Relaxed crystal structures

Ba2SrTeO6 (Fm-3m), relaxed in r2SCAN:
{"group": "Fm-3m", "cell": {"a": 8.605}, "sites": [["Ba", "8c", 0.25, 0.25, 0.25], ["Sr", "4a", 0, 0, 0], ["Te", "4b", 0.5, 0.5, 0.5], ["O", "24e", 0.2761, 0, 0]]}

SrZrSe3 (Pnma), relaxed in HSEsol:
{"group": "Pnma", "cell": {"a": 8.876, "b": 3.933, "c": 14.393}, "sites": [["Sr", "4c", 0.0602, 0.25, 0.178], ["Zr", "4c", 0.3302, 0.25, 0.9426], ["Se", "4c", 0.2098, 0.25, 0.7807], ["Se", "4c", 0.3399, 0.25, 0.513], ["Se", "4c", 0.4797, 0.25, 0.1081]]}

NaSrBr3 (Cmcm), relaxed in r2SCAN:
{"group": "Cmcm", "cell": {"a": 4.24, "b": 13.922, "c": 10.138}, "sites": [["Na", "4a", 0, 0, 0], ["Sr", "4c", 0, 0.2511, 0.25], ["Br", "4c", 0, 0.9092, 0.25], ["Br", "8f", 0, 0.6465, 0.4341]]}
